Relaxed structures: WAl3

One point defect at a time was put into WAl3: Al vacancy (site 1 of 6); H interstitial. The perfect cell has 32 atoms. Its lattice was held, and the atoms relaxed.

A neutral Al vacancy (site 1 of 6) in WAl3 (C2/m), 32-atom cell, relaxed in r2SCAN:
31
Lattice="0 7.22 0 1.7948 0 -8.1032 -8.1726 -1.805 -0.0533" pbc="T T T"
Al -1.345 -0.003 -7.88
Al -1.35 3.612 -7.885
Al 0.651 1.841 -7.407
Al 0.651 5.379 -7.412
W -5.534 5.411 -6.755
W -5.493 1.807 -6.726
Al -3.699 -0.011 -6.37
Al -3.696 3.62 -6.368
W -1.836 1.807 -5.9
W -1.849 5.412 -5.904
Al 0.158 -0.008 -5.499
Al 0.177 3.618 -5.449
Al -6.005 -0.027 -4.742
Al -6.014 3.639 -4.733
Al -4.135 1.816 -4.284
Al -4.152 5.404 -4.228
Al -2.234 0.002 -3.885
Al -2.176 3.609 -3.885
Al -0.267 1.707 -3.306
Al -0.28 5.507 -3.318
Al -6.539 1.816 -2.687
W -4.523 0.031 -2.274
W -4.509 3.579 -2.265
Al -2.706 1.811 -1.815
Al -2.719 5.407 -1.814
W -0.963 -0.003 -1.355
W -0.875 3.615 -1.426
Al -7.04 -0.028 -0.805
Al -7.033 3.638 -0.802
Al -5.086 5.416 -0.379
Al -5.08 1.802 -0.291

A neutral Al vacancy (site 1 of 6) in WAl3 (C2/m), 32-atom cell, relaxed in PBEsol:
31
Lattice="0 7.2124 0 1.7923 0 -8.1037 -8.1664 -1.8031 -0.0545" pbc="T T T"
Al -1.347 -0.001 -7.884
Al -1.35 3.606 -7.886
Al 0.653 1.835 -7.412
Al 0.652 5.377 -7.416
W -5.533 5.406 -6.754
W -5.498 1.805 -6.726
Al -3.698 -0.011 -6.371
Al -3.695 3.617 -6.371
W -1.837 1.805 -5.903
W -1.846 5.407 -5.904
Al 0.158 -0.004 -5.507
Al 0.18 3.61 -5.458
Al -6.001 -0.034 -4.728
Al -6.012 3.641 -4.724
Al -4.133 1.816 -4.286
Al -4.147 5.396 -4.225
Al -2.236 0.003 -3.887
Al -2.166 3.604 -3.886
Al -0.261 1.695 -3.307
Al -0.272 5.512 -3.316
Al -6.539 1.81 -2.676
W -4.52 0.033 -2.272
W -4.514 3.574 -2.264
Al -2.706 1.814 -1.814
Al -2.718 5.397 -1.815
W -0.967 -0.003 -1.357
W -0.869 3.61 -1.428
Al -7.035 -0.053 -0.819
Al -7.029 3.659 -0.816
Al -5.077 5.411 -0.373
Al -5.084 1.8 -0.287

A neutral H interstitial in WAl3 (C2/m), 32-atom cell, relaxed in r2SCAN:
33
Lattice="0 7.22 0 1.7948 0 -8.1032 -8.1726 -1.805 -0.0533" pbc="T T T"
Al -1.315 -0.004 -7.873
Al -1.323 3.615 -7.879
Al 0.646 1.83 -7.402
Al 0.648 5.39 -7.401
W -5.496 1.805 -6.703
W -5.505 5.414 -6.712
Al -3.691 -0.003 -6.35
Al -3.691 3.613 -6.349
W -1.853 1.806 -5.905
W -1.852 5.415 -5.905
Al 0.173 0 -5.476
Al 0.174 3.61 -5.457
Al -6.041 -0.006 -4.736
Al -6.043 3.615 -4.736
Al -4.154 1.807 -4.253
Al -4.148 5.413 -4.249
Al -2.24 0.002 -3.894
Al -2.234 3.608 -3.889
Al -0.349 1.8 -3.421
Al -0.35 5.42 -3.421
Al -6.563 1.805 -2.742
Al -6.562 5.415 -2.712
W -4.546 -0.001 -2.235
W -4.548 3.61 -2.235
Al -2.695 1.806 -1.8
Al -2.695 5.414 -1.8
W -0.876 0.001 -1.437
W -0.88 3.61 -1.445
Al -7.011 0.112 -0.758
Al -7.009 3.498 -0.758
H -7.44 5.415 -0.526
Al -5.015 1.803 -0.253
Al -5.04 5.416 -0.264

A neutral H interstitial in WAl3 (C2/m), 32-atom cell, relaxed in PBEsol:
33
Lattice="0 7.2124 0 1.7923 0 -8.1037 -8.1664 -1.8031 -0.0545" pbc="T T T"
Al -1.317 -0.005 -7.879
Al -1.324 3.612 -7.884
Al 0.646 1.826 -7.41
Al 0.65 5.386 -7.409
W -5.499 1.803 -6.702
W -5.509 5.409 -6.709
Al -3.69 -0.003 -6.348
Al -3.69 3.609 -6.347
W -1.848 1.804 -5.907
W -1.848 5.409 -5.907
Al 0.171 0 -5.489
Al 0.172 3.606 -5.47
Al -6.037 -0.006 -4.733
Al -6.039 3.612 -4.734
Al -4.152 1.805 -4.255
Al -4.147 5.407 -4.25
Al -2.238 0.002 -3.894
Al -2.232 3.604 -3.889
Al -0.35 1.798 -3.424
Al -0.352 5.415 -3.425
Al -6.558 1.803 -2.736
Al -6.556 5.409 -2.696
W -4.549 -0.001 -2.235
W -4.549 3.606 -2.235
Al -2.693 1.803 -1.803
Al -2.693 5.409 -1.803
W -0.869 0 -1.438
W -0.874 3.606 -1.447
Al -7.005 0.117 -0.754
Al -7.004 3.489 -0.754
H -7.432 5.41 -0.523
Al -5.039 5.41 -0.262
Al -5.008 1.802 -0.249
